Relaxed structures: amorphous C63H37 at 2.080 g/cm³

A learned potential made each cell by melting and quenching, and DFT then relaxed it at 0 K.

A cell of the glass, at a fixed density (C85H50), relaxed in r2SCAN+rVV10:
135
Lattice="9.4923 0 0 0 9.4923 0 0 0 9.4923" pbc="T T T"
C 0.846 0.735 0.037
C 8.189 1.835 0.134
C 0.055 4.235 0.072
C 0.743 5.453 0.056
C 2.268 0.697 0.329
C 7.44 3.022 0.284
H 7.64 7.207 0.301
H 6.258 8.181 0.262
C 4.259 8.652 0.332
C 0.874 7.792 0.435
C 6.047 2.976 0.518
C 8.186 4.178 0.528
C 0.219 9.055 0.458
C 0.137 6.608 0.6
C 7.641 0.727 0.749
H 3.746 6.02 0.987
C 8.151 6.579 1.048
C 8.442 9.151 1.019
C 7.527 5.249 1.084
H 6.693 0.826 1.246
C 2.829 1.472 1.294
C 5.6 3.792 1.518
C 4.56 9.172 1.547
H 1.32 3.046 1.606
C 6.237 5.049 1.675
C 2.347 2.774 1.752
C 4.026 0.987 1.933
C 3.933 6.086 2.068
H 0.03 1.414 2.209
C 5.45 6.071 2.207
C 3.187 3.681 2.269
H 3.571 7.075 2.329
C 8.291 8.536 2.333
H 1.927 5.41 2.384
C 7.779 7.176 2.422
C 5.589 8.652 2.404
H 1.152 0.158 2.58
C 4.583 3.307 2.551
C 4.713 1.835 2.735
C 2.923 5.077 2.681
C 6.179 7.259 2.697
H 9.295 5.683 2.836
H 1.33 7.594 2.811
H 8.165 2.612 2.906
C 0.347 0.749 3.011
C 8.709 9.311 3.345
H 6.678 1.944 3.388
H 9.43 3.704 3.365
C 8.602 6.273 3.443
C 6.022 9.455 3.371
H 4.895 3.823 3.473
C 5.78 1.36 3.616
H 1.293 2.487 3.569
C 8.591 3.13 3.771
H 2.982 5.124 3.779
C 1.324 7.553 3.9
H 3.906 7.497 3.986
C 0.891 1.623 4.091
H 2.841 0.758 4.24
C 7.675 5.399 4.2
H 2.123 6.887 4.216
C 6.099 7.367 4.256
H 1.589 8.537 4.27
C 7.633 4.052 4.392
C 0.012 7.022 4.48
C 6.566 8.791 4.541
H 3.211 3.065 4.73
C 8.055 9.149 4.692
C 9.174 2.144 4.81
C 4.637 7.364 4.781
C 2.096 1.223 4.895
C 6.803 6.253 5.009
H 0.354 6.219 5.106
C 5.629 1.348 5.172
C 6.829 3.426 5.411
C 8.239 1.076 5.474
H 4.763 1.898 5.502
C 2.64 2.506 5.475
C 5.687 5.448 5.52
C 4.509 6.082 5.499
C 8.706 7.926 5.452
H 9.308 4.659 5.642
C 5.655 9.391 5.646
H 1.879 0.511 5.674
H 9.469 2.759 5.663
C 6.886 1.952 5.796
H 1.84 3.161 5.823
C 4.485 8.459 5.766
C 5.819 4.15 6.011
C 7.675 6.959 6.121
H 1.103 8.631 6.164
H 3.281 2.325 6.324
C 3.591 5.796 6.536
C 0.072 8.621 6.507
C 9.43 5.039 6.642
H 6.149 9.383 6.623
C 8.982 0.53 6.734
H 0.901 5.537 6.69
H 6.978 7.552 6.724
C 3.588 8.283 6.779
H 0.254 1.24 7.05
C 4.877 3.735 7.05
C 8.286 5.94 7.086
C 3.051 6.967 7.119
H 2.266 0.351 7.331
C 6.69 2.071 7.284
H 9.467 4.172 7.288
C 3.693 4.583 7.274
H 7.471 5.299 7.426
H 0.088 8.071 7.447
H 8.301 0.43 7.574
H 3.956 0.724 7.589
H 7.549 2.665 7.612
H 5.425 6.513 7.556
C 3.212 9.417 7.677
H 6.773 1.116 7.793
C 5.415 2.69 7.772
H 2.37 2.246 8.044
H 8.609 6.483 7.976
C 2.571 4.373 8.187
H 5.605 8.639 8.241
C 2.376 6.791 8.342
C 1.949 3.161 8.424
C 5.46 6.554 8.631
C 1.916 5.52 8.731
H 6.395 6.094 8.915
C 0.698 3.111 9.043
H 4.672 5.92 9.02
C 5.071 2.23 9.139
C 5.405 7.992 9.109
H 5.14 1.145 9.21
C 2.075 7.839 9.191
C 2.974 9.046 9.156
C 0.078 1.869 9.348
H 4.075 2.551 9.412

A cell of the glass, at a fixed density (C85H50), relaxed in r2SCAN+rVV10:
135
Lattice="9.4923 0 0 0 9.4923 0 0 0 9.4923" pbc="T T T"
H 3.026 6.875 0.224
C 5.684 7.531 0.157
H 7.072 1.955 0.362
H 3.301 4.633 0.402
C 1.085 4.771 0.498
C 0.188 7.003 0.544
C 5.25 3.073 0.687
C 5.154 6.213 0.707
H 9.458 2.913 0.813
H 3 0.508 0.905
H 1.127 9.392 0.884
H 5.304 0.334 0.996
H 5.776 8.18 1.02
C 0.368 5.737 1.092
C 6.364 2.175 1.176
C 0.955 2.59 1.177
C 3.168 4.178 1.367
C 1.693 3.865 1.466
C 9.342 7.872 1.536
H 7.382 8.981 1.534
C 0.29 9.216 1.54
C 4.229 3.213 1.568
H 7.022 4.997 1.558
H 2.411 7.62 1.723
C 5.828 0.874 1.797
H 6.98 6.918 1.758
C 4.499 6.21 1.947
C 7.53 4.236 2.124
C 7.111 2.927 2.205
C 9.379 0.703 2.363
C 3.591 5.215 2.358
C 6.932 9.463 2.392
C 0.624 1.985 2.5
H 1.418 4.142 2.464
C 0.02 5.704 2.575
C 2.943 8.006 2.589
H 2.926 9.098 2.564
C 8.831 7.115 2.739
C 4.301 7.433 2.694
C 4.865 1.298 2.81
C 4.206 2.483 2.775
C 8.749 4.408 2.765
C 7.323 7.043 2.773
C 8.086 0.756 3.053
H 1.546 1.864 3.069
H 0.92 5.72 3.197
C 7.825 2.24 3.271
C 9.165 3.013 3.32
H 7.031 6.148 3.301
C 6.64 8.269 3.392
H 2.314 7.736 3.464
H 9.174 7.606 3.647
C 3.019 5.11 3.653
C 5.197 7.81 3.838
C 4.467 0.681 3.993
C 3.394 2.689 3.985
H 1.542 9.445 4.076
H 2.725 6.005 4.187
H 0.105 3.102 4.319
C 2.787 3.936 4.307
H 5.229 5.682 4.264
C 4.573 8.948 4.511
C 7.932 0.508 4.572
H 6.123 1.879 4.65
C 7.204 1.901 4.646
C 3.567 1.524 4.718
C 7.32 8.664 4.684
C 5.357 6.606 4.847
H 1.039 1.401 4.936
H 0.621 7.118 4.878
C 1.486 0.418 5.055
H 8.845 0.601 5.132
H 6.724 4.416 5.174
H 2.277 4.024 5.25
H 7.553 2.533 5.445
C 6.782 6.48 5.431
C 7.317 5.247 5.537
H 4.908 3.791 5.611
C 7.549 7.702 5.614
C 2.849 0.642 5.7
H 9.054 4.029 5.695
C 3.753 8.88 5.721
H 0.835 9.327 5.683
C 4.159 6.534 5.85
C 0.524 7.142 5.958
C 3.214 7.516 5.982
H 1.638 2.886 6.272
C 8.543 4.81 6.263
H 4.467 9.049 6.548
H 5.164 1.615 6.58
C 4.774 4.196 6.605
C 8.694 7.871 6.591
H 2.009 4.937 6.736
C 0.051 5.845 6.739
C 1.869 7.522 6.689
C 4.215 5.444 6.787
H 6.428 9.378 6.765
H 1.763 8.546 7.033
C 2.621 1.205 7.067
C 2.004 2.392 7.159
C 7.181 0.327 7.41
H 8.972 2.293 7.359
C 8.498 9.16 7.381
C 5.529 2.017 7.534
C 7.94 4.169 7.529
C 1.279 5.32 7.451
H 9.352 0.311 7.568
C 6.99 1.774 7.574
C 7.975 2.694 7.567
C 5.092 3.399 7.701
C 8.861 6.826 7.675
C 1.755 6.686 7.954
C 4.023 5.863 8.152
H 3.796 9.225 8.219
C 3.087 0.548 8.28
H 5.087 1.391 8.318
C 7.636 6.45 8.395
C 1.94 3.044 8.475
H 0.066 3.945 8.471
C 7.513 5.007 8.506
C 1.091 4.299 8.575
C 0.529 7.309 8.64
H 0.647 8.388 8.595
C 7.569 8.903 8.573
H 2.984 3.288 8.709
C 2.999 6.594 8.678
C 6.957 7.534 8.853
H 0.674 1.403 8.96
C 5.132 3.909 8.994
H 4.921 8.032 9.042
C 4.867 5.28 9.154
C 1.513 1.932 9.444
H 7.187 4.557 9.419
C 2.634 0.945 9.477
H 7.857 9.468 9.453

A cell of the glass, at a fixed density (C85H50), relaxed in r2SCAN+rVV10:
135
Lattice="9.4923 0 0 0 9.4923 0 0 0 9.4923" pbc="T T T"
C 6.554 0.83 0.035
C 3.364 7.023 0.019
H 7.613 8.488 0.002
C 0.685 8.614 0.086
C 1.456 1.439 0.165
H 7.895 2.636 0.238
H 3.416 8.111 0.16
H 4.474 1.259 0.357
C 9.049 6.379 0.381
H 2.401 6.745 0.428
C 5.569 3.111 0.484
H 4.157 6.578 0.61
H 5.983 8.348 0.649
C 6.872 8.993 0.622
C 1.485 0.13 0.682
C 5.457 1.627 0.7
H 8.939 3.959 0.678
C 1.421 3.766 0.757
C 7.016 5.003 0.786
C 1.957 2.54 0.908
C 0.258 7.509 0.873
C 6.523 3.776 1.28
H 3.818 4.797 1.252
C 8.136 5.797 1.289
H 1.5 5.764 1.431
H 8.936 1.024 1.504
C 1.75 4.766 1.75
H 5.465 1.394 1.769
C 2.787 2.285 2.033
H 5.801 6.893 2.048
H 4.601 9.104 1.958
C 2.043 9.44 1.958
C 3.189 4.684 2.137
C 7.399 9.154 2.06
H 7.492 2.095 2.173
C 8.42 0.54 2.323
C 0.522 7.578 2.271
C 2.841 1.004 2.543
C 7.016 3.026 2.496
H 1.132 4.583 2.644
C 8.274 5.962 2.633
H 3.482 6.754 2.552
C 3.377 3.335 2.724
C 1.536 8.409 2.72
H 6.458 5.084 2.916
C 5.672 7.499 2.948
C 4.601 8.508 2.857
H 6.118 2.689 3.036
C 3.407 5.814 3.092
C 6.744 8.516 3.134
C 9.331 6.706 3.173
H 1.088 2.072 3.414
C 7.891 3.76 3.452
C 7.369 5.19 3.498
C 8.949 0.715 3.712
H 2.472 5.902 3.673
H 1.842 8.297 3.744
C 3.431 0.796 3.794
H 0.231 9.425 3.822
C 3.93 8.941 3.95
C 3.882 3.151 4
C 9.009 3.306 4.042
C 4.535 5.557 3.964
C 0.244 1.987 4.099
C 5.537 6.634 4.19
C 4.648 4.275 4.544
C 0.164 6.412 4.485
C 6.878 9.02 4.453
C 3.726 1.882 4.629
H 0.081 4.034 4.598
C 7.935 0.377 4.737
C 6.854 6.012 4.655
H 3.136 7.243 4.807
H 1.917 4.892 4.936
H 9.216 5.503 4.855
H 7.54 6.807 4.936
C 3.776 8.065 5.131
H 5.907 2 5.369
C 0.891 7.122 5.445
C 5.134 7.476 5.416
C 0.839 1.727 5.518
C 5.623 4.115 5.497
H 0.735 8.194 5.478
C 6.045 8.659 5.528
H 2.068 9.031 5.791
C 6.34 5.328 5.897
C 6.193 2.865 5.966
H 7.279 2.959 5.951
C 2.154 5.076 5.986
C 8.212 0.646 6.052
C 3.452 1.809 6.099
H 3.236 5.003 6.097
H 9.052 3.438 6.248
C 2.993 8.679 6.241
C 1.986 2.389 6.263
C 1.788 6.52 6.272
C 0.047 0.999 6.355
C 5.499 6.45 6.546
H 7.133 5.039 6.555
H 4.078 2.505 6.652
C 6.081 9.376 6.727
C 1.639 3.871 6.775
H 8.945 5.95 6.831
C 3.548 0.428 6.9
H 5.952 2.677 7.016
C 7.248 0.557 7.085
C 0.123 3.837 7.079
H 6.257 7.003 7.126
H 1.846 1.963 7.247
C 2.581 7.479 7.159
C 8.975 5.136 7.546
C 4.876 0.127 7.566
C 4.59 6.018 7.646
C 0.4 0.607 7.709
H 9.254 8.058 7.688
H 2.899 0.605 7.767
H 2.144 3.928 7.751
H 7.962 4.867 7.834
H 1.869 7.914 7.849
H 5.107 1.021 8.122
C 3.553 6.769 8.057
C 9.439 2.974 8.341
H 4.705 8.83 8.304
C 0.239 8.852 8.256
C 7.322 1.293 8.352
H 4.07 3.295 8.45
C 0.724 1.691 8.533
C 5.262 5.098 8.6
H 1.178 5.826 8.622
C 8.103 2.359 8.713
C 0.169 5.465 8.836
H 6.753 6.588 8.918
C 4.897 3.79 8.952
C 6.381 5.614 9.211
C 0.252 4.017 9.437

A cell of the glass, at a fixed density (C85H50), relaxed in r2SCAN+rVV10:
135
Lattice="9.4923 0 0 0 9.4923 0 0 0 9.4923" pbc="T T T"
C 2.431 1.243 0.024
C 2.749 5.209 0.013
H 6.591 3.177 0.065
H 8.227 7.477 0.057
C 7.689 8.404 0.24
H 8.476 9.16 0.237
C 0.051 4.06 0.415
H 7.697 5.878 0.424
C 1.656 7.379 0.423
C 1.695 0.205 0.528
H 0.608 4.975 0.479
C 4.293 2.464 0.632
H 0.695 3.219 0.636
H 7.537 1.299 0.743
C 3.018 2.15 0.982
H 9.23 1.638 1.085
H 4.948 2.976 1.304
C 8.361 4.13 1.321
H 3.921 4.189 1.448
C 3.286 5.04 1.397
C 7.724 5.457 1.422
C 8.233 1.676 1.498
C 6.995 8.424 1.607
C 5.423 6.453 1.744
C 5.635 7.861 1.679
C 7.792 3.028 1.845
C 4.035 6.237 1.827
C 4.401 8.481 1.837
C 1.51 0.144 1.915
H 4.23 0.057 1.884
C 6.35 5.445 1.947
C 1.879 7.316 1.925
C 3.406 7.434 1.949
H 6.931 9.445 1.937
H 8.37 6.163 1.952
C 2.174 2.423 2.219
H 8.186 1.014 2.349
C 2.138 4.893 2.328
H 7.638 7.928 2.327
H 5.947 1.155 2.439
C 1.197 8.448 2.501
C 6.611 3.14 2.649
C 5.918 4.323 2.627
C 1.45 6.04 2.596
C 1.477 1.301 2.681
C 1.692 3.643 2.775
C 5.92 1.998 3.121
H 4.938 4.333 3.059
C 0.325 6.017 3.439
C 0.272 8.398 3.51
C 0.522 3.64 3.625
C 0.532 1.276 3.737
C 9.295 4.805 3.896
C 9.206 7.179 3.891
H 3.455 9.123 3.948
C 9.294 0.112 4.023
H 4.532 0.877 4.03
C 5.092 1.784 4.183
C 0 2.47 4.178
H 3.276 6.764 4.299
H 4.246 4.573 4.55
C 7.93 7.172 4.483
C 8.091 4.786 4.676
C 7.233 5.959 4.675
C 8.135 0.115 4.809
H 2.456 2.858 4.816
C 7.327 8.407 4.781
H 2.077 8.604 4.799
C 5.84 5.986 4.927
C 5.212 7.245 4.937
C 5.963 8.409 4.95
C 3.147 8.757 4.926
C 8.448 2.469 5.138
H 2.295 5.217 5.125
C 3.734 7.37 5.09
H 5.482 9.333 5.194
H 2.573 1.135 5.339
C 4.928 4.851 5.357
C 5.006 2.233 5.526
C 7.818 3.68 5.464
C 7.899 1.243 5.602
C 2.182 3.176 5.814
H 0.755 4.765 5.768
C 3.163 0.432 5.929
C 1.82 4.619 5.906
H 3.398 6.921 6.021
H 1.288 7.418 6.004
C 5.42 3.59 6.096
H 4.254 5.325 6.072
H 0.399 0.224 6.192
H 1.378 2.559 6.205
C 4.326 1.364 6.392
H 3.038 3.013 6.436
H 7.129 5.824 6.549
C 6.845 3.725 6.606
C 7.241 1.147 6.891
H 7.856 8.695 6.872
H 4.855 3.624 7.021
H 9.143 5.239 7.013
H 6.231 7.434 6.953
H 9.436 7.28 7.095
C 1.038 7.381 7.063
C 2.317 0.278 7.197
C 0.834 0.394 7.159
C 2.139 5.102 7.244
C 7.074 5.119 7.353
H 4.355 8.659 7.417
C 7.283 9.399 7.466
C 7.119 2.514 7.559
H 0.395 1.176 7.748
C 1.707 6.261 7.74
H 3.836 7.002 7.688
C 4.157 1.563 7.807
C 1.373 8.656 7.781
C 8.484 5.135 7.874
H 5.042 5.49 7.899
C 5.936 7.385 7.994
C 4.485 7.787 8.043
H 3.781 3.973 8.106
C 2.953 1.058 8.224
C 8.447 2.712 8.235
C 6.026 5.812 8.24
C 2.776 4.314 8.335
H 2.2 3.397 8.503
H 8.678 6.025 8.469
C 8.898 3.911 8.582
C 6.681 8.668 8.624
C 6.195 2.624 8.718
H 8.755 1.856 8.805
C 4.92 2.196 8.844
C 2.031 6.292 9.132
H 4.176 8.047 9.054
H 5.893 9.279 9.072
C 1.444 8.552 9.245
H 6.038 5.51 9.276

A cell of the glass, at a fixed density (C85H50), relaxed in r2SCAN+rVV10:
135
Lattice="9.4923 0 0 0 9.4923 0 0 0 9.4923" pbc="T T T"
C 3.292 2.157 0.016
C 7.203 0.708 0.061
C 4.905 7.054 0.081
C 5.851 0.944 0.202
C 2.279 3.047 0.199
H 9.139 4.035 0.297
H 5.952 4.387 0.329
C 8.708 6.139 0.446
C 9.133 8.766 0.46
H 3.968 6.854 0.575
H 2.764 8.438 0.611
H 1.232 0.692 0.765
H 9.489 2.141 0.755
H 3.885 4.81 0.839
C 6.162 6.846 0.846
H 7.093 2.748 1.047
C 8.232 0.379 1.067
C 9.13 4.749 1.124
C 3.722 1.492 1.204
H 6.49 7.847 1.156
C 8.963 7.44 1.319
C 5.128 1.164 1.39
C 8.87 1.713 1.541
C 2.148 3.724 1.577
C 1.05 4.843 1.668
C 3.552 4.384 1.794
H 5.988 6.271 1.755
H 8.005 7.64 1.787
C 7.749 2.678 1.912
H 4.111 8.517 1.881
H 7.734 9.391 1.905
H 4.269 3.6 2.034
C 8.178 4.123 2.204
C 2.877 1.405 2.265
H 7.273 4.732 2.276
C 1.338 6.025 2.26
H 0.034 1.559 2.403
C 0.354 7.159 2.549
H 1.133 9.235 2.456
C 2.142 2.603 2.644
C 5.557 1.573 2.663
C 3.637 5.497 2.776
C 2.615 6.389 2.801
H 7.366 0.907 2.92
C 3.843 8.595 2.934
C 6.97 1.91 3.011
C 1.246 8.3 2.988
H 8.673 4.189 3.176
C 2.633 7.779 3.247
C 3.443 0.523 3.341
H 5.903 3.84 3.401
H 8.133 6.146 3.365
H 5.923 8.66 3.417
H 8.947 0.264 3.541
C 4.755 5.611 3.636
C 4.609 1.407 3.717
C 8.9 6.825 3.722
C 5.008 8.191 3.804
C 1.989 2.746 4.01
H 2.082 4.833 4.085
C 5.303 6.771 4.083
C 5.516 4.438 4.226
C 2.354 0.374 4.341
H 8.417 2.632 4.369
C 1.823 8.482 4.401
C 7.434 2.153 4.452
H 9.459 6.247 4.468
C 8.211 7.945 4.503
C 8.56 9.371 4.472
C 1.754 1.5 4.738
C 2.098 4.016 4.778
H 4.873 8.683 4.775
C 4.511 2.087 4.869
C 6.441 6.448 4.931
H 6.843 2.832 5.037
C 6.621 5.121 4.985
H 2.4 6.2 5.102
C 7.632 0.87 5.218
C 4.751 3.488 5.206
C 7.192 7.619 5.33
H 7.399 4.606 5.533
H 3.883 1.603 5.611
C 9.04 0.574 5.669
C 3.409 4.043 5.733
C 1.018 4.159 5.811
C 1.651 7.972 5.789
C 0.779 1.51 5.854
H 4.603 5.824 5.877
C 1.948 6.499 6.042
H 5.34 3.493 6.134
C 6.692 0.342 6.272
C 0.422 2.933 6.284
C 6.588 8.481 6.391
H 3.077 3.331 6.491
C 3.94 5.273 6.516
C 1.012 5.353 6.494
H 4.017 8.06 6.527
H 8.963 9.384 6.491
H 8.487 6.074 6.759
C 1.815 8.863 6.84
H 6.419 2.355 6.946
H 8.936 7.72 7.034
C 1.298 0.713 7.055
C 3.02 6.274 7.138
C 8.963 2.852 7.236
H 4.557 4.841 7.309
C 6.419 1.361 7.401
H 3.66 2.195 7.368
H 8.306 3.682 7.467
C 8.56 6.84 7.548
C 3.716 7.611 7.482
C 6.232 7.707 7.645
C 8.883 1.662 8.031
C 0.929 5.34 8.001
C 2.574 8.419 7.992
H 6.118 4.795 8.114
C 0.625 0.873 8.243
C 7.252 6.999 8.169
C 7.613 1.211 8.329
C 4.037 1.846 8.311
H 0.595 4.353 8.293
C 4.936 7.5 8.307
C 5.275 1.292 8.407
C 2.378 5.633 8.366
H 2.939 4.729 8.588
C 0.03 6.383 8.61
H 0.692 7.205 8.826
H 1.687 3.373 8.859
H 7.438 4.024 8.976
H 8.62 8.506 9.031
C 6.648 4.762 9.066
C 2.182 8.702 9.233
H 2.41 6.258 9.253
C 7.187 6.17 9.436
C 0.945 0.001 9.457

A cell of the glass, at a fixed density (C86H50), relaxed in r2SCAN+rVV10:
136
Lattice="9.5276 0 0 0 9.5276 0 0 0 9.5276" pbc="T T T"
C 6.049 1.616 0.044
C 6.995 0.346 0.121
C 5.33 4.307 0.097
H 0.595 7.373 0.113
C 1.023 1.426 0.17
C 9.159 1.596 0.268
H 4.99 3.34 0.293
C 4.331 5.162 0.29
C 5.752 7.144 0.314
H 2.282 4.778 0.361
C 4.294 6.604 0.396
H 6.433 9.187 0.734
C 3.287 3.014 0.92
C 3.185 4.543 0.928
C 1.175 6.907 0.897
C 2.503 8.967 0.885
C 1.506 0.374 0.964
C 8.233 0.664 1.026
H 8.712 9.219 1.153
H 2.307 2.715 1.254
H 6.06 7.319 1.334
C 5.536 1.818 1.488
H 9.266 5.405 1.462
C 0.725 5.825 1.613
C 2.253 7.675 1.585
H 0.791 0.099 1.702
C 4.252 2.278 1.805
H 7.768 6.551 1.836
C 3.513 6.832 1.822
H 5.896 5.559 2.002
C 3.013 5.394 2.249
H 5.028 8.235 2.223
C 7.832 1.194 2.394
H 7.209 8.155 2.389
H 1.644 2.196 2.497
C 6.485 1.645 2.553
C 1.586 5.332 2.593
C 7.813 7.285 2.632
H 1.877 7.892 2.592
H 8.849 7.62 2.671
H 6.908 4.422 2.838
C 4.315 7.659 2.811
C 5.998 5.011 2.924
H 5.188 4.297 2.973
C 3.726 2.163 3.127
H 3.616 4.994 3.056
H 0.44 9.05 3.08
H 3.665 8.456 3.201
C 2.315 1.918 3.291
H 8.587 4.141 3.264
C 8.734 1.264 3.484
H 6.005 9 3.546
C 0.4 0.348 3.786
C 6.058 2.094 3.838
H 1.473 3.596 3.779
C 1.123 4.644 3.802
C 9.177 4.82 3.867
C 7.454 6.708 3.999
C 1.779 0.944 4.113
C 4.698 2.332 4.107
C 6.072 5.974 4.079
C 4.989 7.166 4.087
C 8.697 5.953 4.366
C 5.878 8.406 4.449
H 1.769 7.265 4.543
C 8.378 2.049 4.61
H 1.606 5.065 4.7
H 7.932 8.689 4.724
H 0.109 9.393 4.718
C 7.048 2.351 4.817
H 3.668 3.997 4.896
H 9.42 6.568 4.9
C 7.21 7.892 4.877
H 3.666 5.742 4.997
H 0.763 2.838 5.138
C 3.887 6.807 5.139
H 4.617 0.422 5.208
C 2.364 0.601 5.325
C 4.353 3.241 5.29
C 6.144 5.198 5.45
C 2.486 7.422 5.352
C 5.421 9.299 5.532
C 9.408 2.425 5.605
C 5.659 3.832 5.639
H 7.21 5.137 5.673
H 6.265 0.386 5.839
H 7.189 7.619 5.933
H 9.068 8.268 5.881
C 2.392 8.817 6.017
H 0.261 1.568 6.15
C 6.594 2.854 6.17
C 2.763 1.571 6.307
H 9.053 3.164 6.308
C 3.67 2.543 6.434
C 4.551 6.964 6.488
H 7.408 3.309 6.722
C 5.496 5.841 6.724
C 4.959 8.451 6.65
H 6.148 2.052 6.757
C 2 6.911 6.798
C 9.33 8.371 6.928
C 3.554 8.753 7.037
C 1.311 8.252 7.054
C 1.221 5.721 7.239
H 8.63 1.017 7.303
H 4.948 5.092 7.3
H 2.864 4.436 7.41
H 6.317 6.131 7.354
H 1.293 0.597 7.455
C 3.392 7.256 7.477
H 5.583 8.556 7.54
C 2.203 1.126 7.63
C 1.803 4.515 7.583
C 8.529 9.508 7.559
C 9.416 5.96 7.685
C 8.797 7.214 7.662
C 4.171 2.706 7.81
H 4.967 3.419 7.89
H 1.5 8.512 8.091
C 3.395 0.234 8.162
C 1.132 3.462 8.237
C 8.732 4.963 8.402
C 7.76 7.584 8.514
C 7.637 9.065 8.489
C 4.408 1.449 8.623
C 9.304 3.676 8.584
C 1.869 2.173 8.655
C 3.526 7.423 8.924
C 7.48 5.27 9.011
C 3.315 2.475 9.056
C 6.988 6.587 9.147
C 8.482 2.641 9.167
C 7.066 2.813 9.251
C 6.656 4.152 9.286
C 3.239 8.765 9.264
H 5.623 8.119 9.402
